Relaxed structures: ScSi on amorphous Al2O3

The learned potential PET-MAD made the oxide and the electrode by melting and quenching. DFT then relaxed the atoms toward forces of 0.1 eV/Å.

A periodic stack of oxide and electrode (Al58O87Sc31Si31), relaxed in r2SCAN:
207
Lattice="10.5 0 0 0 10.5 0 0 0 27.7373" pbc="T T T"
O 8.618 2.533 0.171
O 6.223 6.812 0.281
Al 1.356 3.099 0.37
Al 4.532 1.398 0.53
O 3.125 2.516 0.499
O 0.671 6.759 0.473
Al 8.137 10.215 0.457
O 8.714 8.471 0.558
O 8.854 5.913 0.674
O 10.479 4.019 1.078
Al 4.978 5.825 1.085
O 2.054 9.286 1.165
O 0.796 1.438 1.285
Al 7.28 7.763 1.292
O 6.626 9.369 1.435
O 3.364 6.422 1.476
Al 10.313 5.641 1.777
Al 8.879 2.313 1.926
O 8.268 0.635 1.979
O 5.49 1.383 2.026
O 7.566 3.402 2.516
O 5.57 4.972 2.479
Al 6.609 0.032 2.757
O 7.138 6.952 2.836
Al 1.964 9.409 2.85
O 1 6.145 2.999
Al 0.833 1.216 3.098
Al 7.506 5.138 3.072
Al 2.689 6.46 3.11
Al 6.144 2.551 3.212
O 10.023 2.43 3.298
O 9.242 5.468 3.346
O 2.555 0.49 3.395
O 0.296 9.952 3.426
O 2.651 8.086 3.818
O 5.801 9.378 4.035
O 6.923 1.222 4.149
O 3.208 5.111 4.129
Al 5.024 4.95 4.19
O 4.919 3.149 4.347
Al 6.461 7.714 4.272
Al 10.462 6.112 4.466
O 6.87 4.718 4.707
O 5.164 6.631 4.862
O 1.216 1.905 4.962
Al 10.361 3.008 4.963
Al 10.445 9.42 5.093
Al 2.441 0.705 5.177
O 0.629 4.638 5.334
O 0.347 7.661 5.252
O 7.711 7.817 5.411
Al 2.287 8.136 5.644
Al 5.148 9.95 5.642
Al 7.729 1.101 5.739
Al 2.415 4.839 5.75
O 4.099 0.908 5.752
O 8.81 2.629 5.758
O 1.586 9.785 5.816
O 9.055 10.209 5.862
Al 4.691 2.578 6.019
Al 7.503 3.838 6.076
O 4.049 8.68 6.179
O 2.767 6.515 6.293
Al 4.523 6.998 6.522
O 6.412 2.465 6.567
O 3.447 3.694 6.637
Al 7.92 8.987 6.642
O 6.647 10.3 6.555
O 8.13 4.822 7.324
O 5.728 6.533 7.661
O 8.142 7.958 8.017
Al 7.476 6.291 8.057
Sc 6.048 1.382 8.931
Sc 8.606 3.358 8.962
Sc 3.292 3.568 8.982
Si 0.746 2.795 9.232
Si 0.788 7.837 9.471
Sc 0.454 0.061 9.678
Si 2.573 6.189 9.709
Sc 5.18 6.662 9.747
Si 5.83 3.969 9.809
Si 5.249 9.329 9.763
Si 3.651 0.612 9.906
Sc 8.371 8.394 10.035
Si 8.273 0.732 10.319
Si 7.696 5.585 10.453
Sc 0.2 5.223 10.588
Si 10.081 2.22 11.216
Sc 2.877 8.609 11.173
Si 4.675 2.444 11.301
Si 0.017 8.146 11.707
Sc 7.411 2.941 11.879
Sc 2.2 1.582 12.091
Sc 5.869 10.43 12.115
Sc 3.152 4.991 12.16
Sc 9.412 10.473 12.841
Sc 8.392 6.567 12.909
Si 0.672 6.029 13.116
Sc 10.414 3.437 13.583
Si 3.893 7.49 13.571
Si 3.51 9.971 13.602
Sc 1.171 8.547 14.138
Si 6.587 8.503 14.118
Si 7.806 1.678 14.214
Si 2.793 3.254 14.341
Si 7.877 4.178 14.376
Sc 5.123 1.63 14.755
Si 8.844 8.281 14.968
Sc 2.375 5.997 15.448
Sc 1.976 0.876 15.543
Sc 6.115 6.125 15.542
Sc 9.876 5.779 15.568
Si 10.097 10.109 15.836
Si 1.084 3.582 16.028
Sc 4.189 8.757 16.09
Si 6.726 3.498 16.403
Sc 7.225 9.929 16.409
Sc 9.253 2.143 16.593
Si 1.414 8.607 16.812
Sc 3.754 3.388 16.976
Si 4.231 0.75 17.149
Si 8.335 7.456 17.2
Si 4.025 6.171 17.479
Si 1.447 2.086 17.972
Si 0.04 6.921 17.986
Si 5.767 4.817 18.129
Sc 8.394 4.85 18.418
Sc 6.308 1.82 18.497
Sc 1.271 4.723 18.525
Si 5.081 9.735 18.64
Sc 6.152 7.449 18.652
Sc 9.749 9.381 18.747
Si 9.905 2.552 19.203
Sc 2.736 7.752 19.318
O 2.183 5.761 20.011
O 5.853 1.917 20.481
O 7.961 4.679 20.475
Al 0.322 6.92 20.591
O 9.492 8.152 20.611
O 4.791 4.316 20.745
Al 6.362 5.325 20.71
O 6.669 7.119 20.785
Al 3.417 5.301 21.129
Al 9.386 3.986 21.224
O 1.624 7.91 21.353
O 7.114 9.512 21.446
Al 6.306 0.529 21.476
Al 5.397 8.427 21.518
O 10.453 5.426 21.624
Al 8.081 8.072 21.596
O 3.986 6.99 21.669
Al 5.588 3.073 21.868
O 4.781 10.149 22.077
O 2.574 4.513 22.498
O 6.862 1.777 22.647
O 6.141 4.762 22.614
Al 2.553 7.474 22.822
O 9.092 3.523 22.872
O 4.364 2.374 23.037
Al 0.907 5.021 23.073
O 5.952 7.787 23.123
Al 4.031 0.545 23.343
O 8.558 7.724 23.295
Al 5.494 6.105 23.561
Al 8.048 2.472 23.731
Al 2.719 3.042 23.682
O 1.022 6.725 23.71
O 2.364 1.048 23.773
O 1.058 3.561 24.099
O 2.864 8.88 24.054
O 3.837 6.448 24.168
Al 10.089 7.724 24.215
O 0.012 9.526 24.384
Al 7.074 8.017 24.495
Al 1.668 10.133 24.605
O 9.301 1.588 24.735
O 4.971 0.615 24.855
Al 5.158 2.365 25.008
O 6.583 6.28 25.028
O 6.88 2.73 25.075
O 7.569 9.633 25.082
O 3.671 3.333 25.197
Al 3.883 7.831 25.203
Al 10.418 2.957 25.296
Al 9.148 10.388 25.286
O 5.423 8.506 25.633
O 9.474 7.429 25.787
O 9.673 4.328 25.962
Al 5.863 10.143 26.085
O 1.814 10.214 26.385
O 0.85 2.208 26.611
Al 6.328 5.67 26.627
O 2.991 7.684 26.74
Al 7.1 2.503 26.907
Al 3.694 3.698 26.94
O 5.238 2.473 26.972
O 9.591 10.467 27.021
O 6.986 0.629 27.091
O 7.213 4.312 27.16
O 4.691 5.136 27.201
O 2.176 4.611 27.336
Al 0.653 0.635 27.433
O 4.408 10.324 27.446
Al 8.987 4.286 27.528
Al 9.66 7.257 27.453
Al 2.945 9.345 27.467
Al 2.287 6.331 27.718

A periodic stack of oxide and electrode (Al58O87Sc31Si31), relaxed in r2SCAN:
207
Lattice="10.5 0 0 0 10.5 0 0 0 27.3766" pbc="T T T"
O 7.279 2.359 0.232
O 2.555 1.563 0.302
O 6.963 7.419 0.414
O 2.344 9.655 0.393
Al 2.287 7.808 0.587
Al 8.422 1.074 0.727
O 4.206 7.803 0.821
Al 0.506 9.857 0.794
O 5.257 3.52 1.098
Al 7.079 4.043 1.1
O 0.411 3.054 1.161
Al 1.548 4.514 1.278
O 2.321 6.244 1.463
O 0.677 8.172 1.545
Al 2.753 0.491 1.736
O 0.059 5.253 2.082
O 6.764 5.485 2.231
Al 7.327 7.126 2.175
O 1.053 0.332 2.269
O 8.804 0.635 2.32
O 8.127 3.554 2.426
Al 9.859 3.65 2.427
Al 4.561 8.175 2.501
Al 4.269 3.301 2.557
O 2.747 4.189 2.689
Al 0.126 6.923 2.656
O 3.791 1.621 2.872
O 6.272 8.355 2.939
O 3.734 9.67 2.872
O 8.894 7.232 3.033
Al 2.722 5.904 3.124
Al 10.204 0.823 3.335
O 4.186 6.737 3.567
O 10.243 2.607 3.809
Al 7.205 4.49 3.82
O 5.27 3.926 3.912
O 1.379 6.635 3.997
Al 4.255 0.399 4.061
O 6.027 0.304 4.447
O 9.038 5.003 4.585
Al 6.516 9.11 4.57
O 6.869 6.12 4.749
O 10.155 10.338 4.714
Al 8.589 6.767 4.85
O 7.586 3.002 4.955
Al 5.215 6.576 5.053
Al 9.326 3.354 5.154
O 7.965 8.534 5.258
O 5.1 8.329 5.415
Al 6.716 1.612 5.533
Al 4.506 3.782 5.524
O 3.494 0.133 5.666
O 2.907 3.054 5.659
O 10.056 7.418 5.737
Al 1.16 6.655 5.821
Al 9.568 9.168 5.78
O 5.174 2.232 6.083
O 4.675 5.394 6.246
O 1.186 5.037 6.428
Al 3.727 8.981 6.426
O 10.177 2.612 6.514
O 2.321 7.866 6.55
Al 1.386 3.331 6.635
Al 3.555 1.65 6.734
O 7.652 0.893 6.794
O 9.819 9.919 7.343
Al 9.347 1.201 7.473
O 2.056 2.013 7.7
Sc 5.214 5.568 8.349
Sc 6.69 0.79 8.704
Si 4.8 9.191 8.657
Sc 2.241 8.182 8.758
Si 6.874 7.938 8.937
Si 7.199 3.632 9.027
Si 4.934 3.053 9.225
Sc 9.434 9.307 9.225
Sc 2.732 1.665 9.569
Si 0.293 6.89 10.085
Sc 9.332 2.388 10.16
Sc 8.118 5.9 10.361
Si 2.573 6.139 10.503
Si 1.321 10.092 10.567
Si 3.728 9.761 10.742
Sc 4.98 7.274 11.107
Si 7.962 0.306 11.305
Si 7.415 8.415 11.336
Si 1.276 2.978 11.451
Sc 6.408 2.504 11.574
Sc 3.652 4.282 12.236
Sc 9.869 8.803 12.245
Si 6.212 5.088 12.296
Sc 0.366 5.401 12.274
Si 8.403 4.332 12.649
Sc 2.311 8.103 12.575
Sc 2.638 0.998 12.67
Sc 5.616 9.681 12.929
Sc 9.722 1.87 13.183
Si 1.548 3.46 13.763
Si 7.255 1.143 13.889
Si 4.941 1.687 13.908
Sc 7.52 6.838 13.867
Si 4.564 7.341 14.08
Si 0.828 10.165 14.079
Si 10.308 7.109 14.382
Sc 6.598 3.748 14.772
Sc 9.86 4.4 15.142
Sc 2.285 5.999 15.194
Sc 8.788 9.634 15.209
Sc 3.404 9.69 15.23
Si 6.063 8.745 15.515
Si 8.601 2.058 15.719
Sc 3.309 2.729 15.704
Si 0.985 8.617 15.855
Sc 6.096 0.847 16.396
Sc 0.655 1.083 16.472
Si 7.741 5.606 16.488
Sc 5.129 6.515 16.913
Si 1.232 4.218 17.105
Sc 10.145 6.628 17.276
Si 3.445 0.691 17.503
Si 3.632 4.472 17.528
Si 4.887 9.19 17.583
Si 8.552 0.85 17.738
Si 10.072 9.356 17.75
Si 2.251 6.26 18.066
Sc 7.448 8.593 18.177
Sc 9.386 3.564 18.314
Sc 2.187 8.865 18.34
Si 7.571 5.611 18.829
Sc 5.673 3.55 18.875
Al 3.463 0.478 19.993
O 4.892 1.837 20.186
O 7.654 8.616 20.248
O 2.23 9.661 20.267
O 10.18 3.225 20.375
O 7.655 0.842 20.516
O 4.898 4.265 20.685
O 2.442 1.834 20.769
O 10.116 0.613 20.856
Al 9.007 1.976 20.88
Al 8.722 9.846 20.924
Al 7.492 7 21.028
O 4.793 10.003 20.991
Al 6.012 0.806 21.096
Al 3.827 2.938 21.195
Al 1.18 2.978 21.319
Al 0.852 9.959 21.258
O 5.624 7.066 21.352
O 10.15 8.692 21.515
O 2.437 4.199 21.718
O 7.339 5.143 21.828
Al 5.602 5.364 21.789
Al 4.803 8.513 21.916
O 8.54 2.489 22.546
O 6.229 1.368 22.717
O 8.078 7.381 22.74
O 8.348 10.011 22.675
O 4.078 2.752 23.007
Al 8.275 4.205 22.96
O 3.377 8.424 22.985
O 1.271 10.322 22.988
O 0.811 2.604 23.085
Al 3.326 4.323 23.245
Al 9.386 8.543 23.15
O 4.863 5.236 23.431
O 5.745 8.853 23.406
Al 7.883 1.002 23.541
O 9.729 4.804 23.77
Al 1.892 8.872 23.786
Al 0.627 1.109 24.032
Al 5.227 1.846 24.126
O 0.406 7.966 24.064
Al 7.074 7.957 24.091
Al 0.631 3.919 24.266
O 7.427 4.237 24.532
O 2.194 4.782 24.499
Al 4.336 9.294 24.458
O 9.487 0.731 24.582
O 4.184 0.554 24.723
O 8.451 8.713 24.913
O 6.773 0.99 24.996
Al 5.775 4.924 25.018
O 6.665 6.645 25.279
O 2.712 9.258 25.279
O 1.581 1.362 25.472
O 5.201 3.208 25.5
Al 8.939 4.495 25.57
O 10.351 3.402 25.794
Al 0.245 7.492 25.773
O 5.409 8.868 25.905
O 9.509 6.264 26.02
Al 9.184 10.094 25.954
Al 2.751 5.42 26.119
Al 2.979 0.414 26.245
O 4.495 5.868 26.152
Al 6.231 10.414 26.293
O 1.818 6.931 26.402
Al 7.896 6.586 26.585
O 10.394 8.974 26.633
Al 5.309 7.368 26.861
Al 0.974 2.324 26.987
O 7.769 4.861 27.024
Al 5.525 2.418 27.096
O 2.143 4.126 27.065
O 7.783 10.223 27.098
O 4.957 0.762 27.169
O 10.082 0.818 27.299

A periodic stack of oxide and electrode (Al58O87Sc31Si31), relaxed in r2SCAN:
207
Lattice="10.5 0 0 0 10.5 0 0 0 28.0426" pbc="T T T"
O 8.39 8.52 0.122
O 6.305 0.285 0.31
O 0.895 1.323 0.487
O 8.466 2.271 0.53
Al 6.737 6.096 0.73
O 5.771 7.604 0.679
Al 9.624 7.421 0.834
Al 6.764 9.096 0.761
Al 3.931 6.606 1.207
Al 2.505 1.591 1.29
Al 10.021 2.087 1.349
O 5.248 5.215 1.342
Al 2.122 9.096 1.554
Al 7.367 1.166 1.652
O 8.22 6.554 1.742
O 0.648 8.018 1.728
O 6.205 2.391 2.144
O 3.26 2.975 2.076
O 2.56 5.702 2.244
O 0.285 3.321 2.298
Al 5.021 3.609 2.271
O 3.461 8.104 2.268
O 7.186 9.815 2.341
O 2.317 0.179 2.417
O 9.132 1.027 2.474
Al 1.318 6.782 2.937
Al 2.63 4.156 3.216
O 10.349 5.914 3.223
Al 8.658 6.284 3.41
Al 10.262 4.078 3.802
O 4.379 4.361 3.774
Al 7.229 9.259 3.99
Al 3.787 8.174 4.105
Al 2.227 0.415 4.215
Al 9.508 0.955 4.158
O 8.451 4.72 4.22
O 1.872 7.68 4.345
O 8.299 7.75 4.335
O 5.696 8.437 4.302
O 1.455 4.428 4.504
O 0.492 0.099 4.732
O 7.912 0.329 4.811
O 2.743 1.948 4.768
O 9.939 2.546 4.793
O 3.428 9.769 4.855
O 4.135 6.775 5.255
Al 4.638 5.06 5.351
O 5.612 2.343 5.55
Al 7.816 4.707 5.912
O 6.256 5.608 5.875
Al 5.712 7.514 5.873
Al 7.063 1.562 5.996
Al 3.943 2.261 6
Al 1.307 7.712 6.044
Al 8.695 7.53 6.126
O 10.143 8.442 6.224
O 3.53 4.054 6.344
Al 1.806 4.553 6.255
O 8.088 3.023 6.507
Al 0.266 10.091 6.497
Al 9.862 2.584 6.589
O 8.927 5.88 6.648
O 7.219 8.217 6.683
Al 3.518 9.799 6.719
O 1.398 6.171 6.788
O 1.835 9.283 6.764
O 4.926 8.768 6.943
O 0.496 3.767 7.107
O 9.936 0.942 7.241
O 3.791 0.961 7.233
O 7.072 0.545 7.41
Al 6.43 9.439 7.799
Sc 10.398 5.537 8.322
Sc 8.308 1.164 9.088
Sc 4.147 0.737 9.332
Si 0.657 8.002 9.627
Si 2.999 8.855 9.62
Sc 5.449 7.491 9.79
Si 8.706 3.706 10.139
Si 7.892 5.987 10.126
Si 3.418 3.134 10.17
Si 1.864 4.866 10.196
Si 6.438 9.938 10.221
Sc 5.937 4.181 10.622
Sc 8.775 8.505 10.659
Sc 0.632 2.651 11.192
Sc 1.241 10.008 11.377
Sc 2.509 7.171 11.559
Si 9.213 0.668 11.704
Sc 10.284 5.684 11.736
Si 3.208 1.441 11.886
Si 4.985 6.347 12.1
Sc 4.624 9.335 12.256
Sc 3.051 4.334 12.628
Si 7.626 9.705 12.892
Sc 8.436 3.429 12.994
Si 5.919 4.407 13.241
Sc 7.418 6.721 13.302
Sc 5.811 1.523 13.352
Si 2.184 8.909 13.724
Si 0.583 3.645 13.819
Sc 9.911 8.272 13.931
Si 1.538 6.438 14.033
Sc 9.623 0.809 14.371
Sc 2.386 1.535 14.522
Si 9.604 5.545 14.466
Sc 4.221 7.108 14.518
Si 4.399 3.366 14.69
Si 4.197 9.951 15.141
Si 7.574 2.057 15.466
Sc 6.992 9.713 15.454
Sc 2.666 4.7 16.035
Si 6.517 7.142 16.039
Sc 6.474 4.482 16.056
Sc 10.151 3.381 16.407
Sc 1.723 8.226 16.541
Si 9.513 9.256 16.494
Si 0.581 0.627 16.673
Sc 4.943 1.801 16.768
Sc 8.963 6.617 16.935
Si 4.511 6.422 17.119
Si 2.216 2.309 17.237
Si 2.906 0.069 17.265
Si 0.862 5.695 17.57
Sc 5.007 8.973 17.642
Sc 8.586 1.1 17.843
Si 4.493 4.354 18.304
Si 7.658 8.967 18.29
Si 8.189 4.046 18.355
Si 2.027 3.979 18.844
Si 0.392 7.511 18.942
Sc 6.591 6.223 18.997
Sc 2.89 6.51 19.232
O 9.141 1.263 19.782
Sc 10.183 5.079 19.923
Al 8.524 10.17 20.452
Al 8.136 2.482 20.619
O 10.223 9.632 20.952
O 6.66 6.296 21.107
O 3.211 6.851 21.239
O 2.701 10.196 21.34
O 7.379 0.822 21.354
O 4.783 1.568 21.37
O 6.877 3.631 21.395
Al 9.802 7.93 21.445
O 5.255 9.081 21.445
O 1.292 1.834 21.55
O 9.377 3.527 21.542
Al 0.988 0.05 21.639
O 9.399 6.137 21.574
O 8.114 8.643 21.603
Al 3.499 8.625 21.716
Al 3.067 1.664 21.805
O 3.534 3.711 21.775
Al 7.862 5.102 21.804
Al 6.558 7.888 21.826
Al 5.831 0.252 21.926
Al 5.251 3.228 21.856
Al 2.817 5.309 22.193
Al 0.42 3.176 22.34
O 1.063 4.877 22.483
O 0.218 7.653 23.114
Al 10.164 5.945 23.315
O 3.137 8.296 23.416
O 0.85 10.252 23.376
O 8.136 5.553 23.544
O 3.075 1.483 23.601
O 5.45 3.164 23.634
O 6.084 7.655 23.556
O 5.552 0.262 23.658
O 3.699 5.629 23.734
O 0.465 2.615 24.012
Al 1.456 8.643 24.148
Al 4.415 7.227 24.299
Al 1.559 1.014 24.422
Al 4.64 1.73 24.461
Al 4.749 4.46 24.646
Al 7.133 6.582 24.585
O 10.436 5.358 24.998
O 5.662 5.837 25.23
Al 5.624 9.785 25.178
O 3.901 3.201 25.513
Al 0.304 3.61 25.502
O 2.033 9.94 25.48
O 1.768 7.445 25.591
O 8.415 7.122 25.713
O 4.466 8.441 25.661
O 7.167 9.488 25.792
O 4.838 0.697 25.923
O 1.394 1.795 26.085
O 9.28 3.734 26.398
Al 9.174 5.618 26.427
Al 8.627 8.874 26.395
Al 2.883 8.548 26.524
O 10.076 9.814 26.531
O 1.663 4.331 26.643
Al 2.707 2.873 26.699
Al 1.534 6.154 26.819
Al 1.033 0.141 26.985
O 6.275 2.821 26.985
Al 5.336 1.456 27.417
Al 7.827 3.391 27.375
O 7.696 5.207 27.574
O 10.369 6.395 27.589
O 2.95 6.896 27.741
O 3.572 1.86 27.908
O 2.26 9.557 27.916

A periodic stack of oxide and electrode (Al58O87Sc31Si31), relaxed in r2SCAN:
207
Lattice="10.5 0 0 0 10.5 0 0 0 26.9781" pbc="T T T"
Al 4.273 1.803 0.004
O 8.704 5.611 0.155
O 8.058 0.121 0.347
Al 4.753 4.923 0.551
O 5.252 3.161 0.678
O 8.087 2.52 0.832
Al 7.481 6.852 0.803
O 5.71 6.322 0.871
O 3.568 8.316 1.046
O 3.052 5.053 1.094
O 4.411 0.531 1.246
Al 1.948 7.449 1.28
O 0.526 6.219 1.425
Al 2.789 10.029 1.355
Al 0.56 1.945 1.529
Al 6.692 2.954 1.772
O 6.673 8.366 1.769
O 1.267 9.039 1.857
Al 8.281 0.751 1.985
O 1.363 3.382 2.021
Al 5.005 7.786 2.032
O 1.975 0.984 2.08
O 8.38 6.718 2.426
O 6.673 1.325 2.597
Al 1.983 4.989 2.622
O 8.896 9.656 2.613
O 9.789 1.521 2.664
O 6.543 4.327 2.756
Al 5.12 0.52 2.933
Al 10.032 6.304 2.937
O 2.486 6.746 2.924
Al 7.88 8.317 3.048
Al 0.064 9.289 3.124
Al 2.47 2.359 3.239
O 4.694 9.283 3.229
O 3.142 4.013 3.637
O 5.001 6.758 3.627
O 4.021 1.612 3.8
O 0.515 5.178 3.854
O 10.145 7.762 3.923
Al 6.229 5.471 3.981
Al 10.199 1.317 4.412
O 1.305 2.052 4.535
Al 3.253 7.168 4.508
O 7.1 8.368 4.644
O 0.132 10.107 4.687
Al 5.465 8.993 4.817
O 8.472 1.003 4.91
O 5.718 0.258 4.995
O 7.635 5.842 5.092
O 2.045 8.332 5.119
Al 3.763 4.298 5.251
O 5.485 4.598 5.402
Al 4.298 1.398 5.571
Al 1.007 5.326 5.56
O 2.789 5.737 5.562
Al 0.32 8.318 5.681
Al 6.997 1.32 5.836
O 4.327 8.193 5.906
Al 7.881 7.421 6.021
O 2.93 0.5 6.238
O 3.33 2.909 6.222
Al 1.665 2.096 6.35
O 0.671 3.8 6.325
O 9.11 8.71 6.296
Al 9.222 10.479 6.326
O 0.141 6.605 6.373
O 10.325 1.452 6.502
O 7.929 3.179 6.514
Al 6.988 4.765 6.461
Al 2.714 9.262 6.545
O 5.59 1.964 6.746
Al 9.705 3.102 7.016
O 7.66 0.37 7.192
O 1 9.235 7.202
Sc 4.484 7.34 8.091
Si 7.162 6.512 8.201
Sc 4.222 2.132 8.369
Sc 10.123 6.522 8.359
Sc 7.455 2.174 8.556
Sc 7.109 9.359 8.601
Si 4.139 9.806 8.958
Sc 1.026 9.941 9.108
Si 1.638 2.276 9.312
Si 9.947 3.696 9.275
Si 2.109 6.178 9.498
Si 8.941 0.216 9.813
Si 5.702 3.46 10.111
Si 0.641 7.681 10.687
Si 5.556 8.872 10.71
Si 8.1 3.588 10.878
Sc 6.578 5.979 11.169
Sc 3.324 0.487 11.305
Sc 3.282 3.993 11.316
Sc 10.306 5.298 11.309
Sc 10.354 1.806 11.4
Sc 3.268 7.615 11.427
Sc 6.812 1.062 11.532
Sc 8.909 8.918 11.697
Si 1.063 9.719 11.964
Si 5.917 3.772 12.981
Si 1.155 3.76 13.132
Si 4.447 5.788 13.103
Si 4.622 1.747 13.199
Si 8.295 6.753 13.198
Sc 5.697 8.42 13.386
Si 8.66 0.721 13.496
Sc 8.883 3.714 13.623
Si 2.764 9.181 13.56
Sc 0.515 7.316 13.666
Sc 0.996 1.182 14.363
Sc 3.646 3.661 14.857
Sc 6.6 2.112 15.038
Sc 6.401 5.617 15.004
Si 0.741 4.865 15.296
Sc 8.535 8.975 15.286
Sc 4.075 0.036 15.45
Si 9.082 6.085 15.432
Sc 3.386 7.116 15.393
Si 1.27 9.203 15.461
Si 9.035 1.295 15.786
Si 5.935 8.265 15.983
Si 2.555 1.843 16.791
Sc 9.135 3.743 16.795
Si 4.56 5.363 17.141
Sc 0.364 7.189 17.057
Si 6.491 3.87 17.224
Si 4.878 2.011 17.271
Si 2.409 8.948 17.492
Sc 2.161 4.3 17.595
Sc 0.354 0.486 17.662
Sc 7.653 6.454 17.987
Si 8.956 9.057 17.977
Sc 7.399 1.189 18.227
Si 6.64 8.946 18.181
Si 2.899 6.756 18.297
Sc 4.267 10.285 18.632
O 9.128 6.21 19.552
O 0.231 0.669 19.899
Al 9.705 7.889 20.06
O 3.084 0.276 20.278
O 7.787 1.727 20.322
Al 1.417 10.008 20.469
O 0.954 8.274 20.569
Al 9.518 1.632 20.735
Al 9.16 4.915 20.761
O 10.107 3.344 20.903
O 4.952 2.871 21.02
O 7.414 4.434 20.96
Al 3.581 1.717 21.144
Al 6.721 2.842 21.229
O 0.702 5.707 21.356
O 6.131 7.262 21.418
O 8.816 8.474 21.387
O 2.548 3.137 21.467
Al 1.917 7.068 21.613
Al 1.062 4.011 21.718
O 3.29 5.768 21.886
O 3.408 8.238 21.885
Al 4.082 4.166 22.017
Al 7.291 8.469 22.143
Al 7.122 5.878 22.211
O 1.512 10.347 22.276
O 8.894 5.645 22.38
Al 4.611 6.933 22.35
O 9.404 1.001 22.501
O 5.576 5.1 22.644
O 4.027 0.836 22.677
Al 3.164 9.769 22.695
O 6.75 9.984 22.702
O 6.657 2.158 22.982
Al 7.751 0.751 23.241
Al 10.39 5.981 23.265
Al 0.33 0.452 23.433
O 0.635 4.295 23.397
O 1.119 7.314 23.378
O 7.347 7.316 23.521
Al 5.012 1.868 23.748
O 4.244 3.447 23.711
O 4.771 6.84 24.194
O 0.883 1.849 24.432
Al 5.01 5.016 24.439
O 3.092 9.168 24.355
Al 0.18 3.451 24.837
Al 1.483 8.34 24.827
O 9.706 5.887 24.92
O 0.579 9.911 24.858
O 8.061 0.515 24.98
Al 6.363 7.349 24.966
O 6.633 5.322 25.221
O 8.96 3.228 25.309
O 4.794 1.103 25.38
Al 8.311 4.926 25.555
O 5.719 9.096 25.555
Al 4.149 9.861 25.581
Al 1.374 0.893 25.892
O 4.025 4.757 25.898
Al 7.381 9.625 26.086
O 0.88 4.435 26.172
O 7.65 7.853 26.247
O 1.276 7.383 26.343
Al 8.683 1.646 26.372
O 2.649 10.306 26.541
O 2.639 2.364 26.555
Al 2.51 4.124 26.644
Al 10.497 6.023 26.613
O 10.494 1.444 26.904
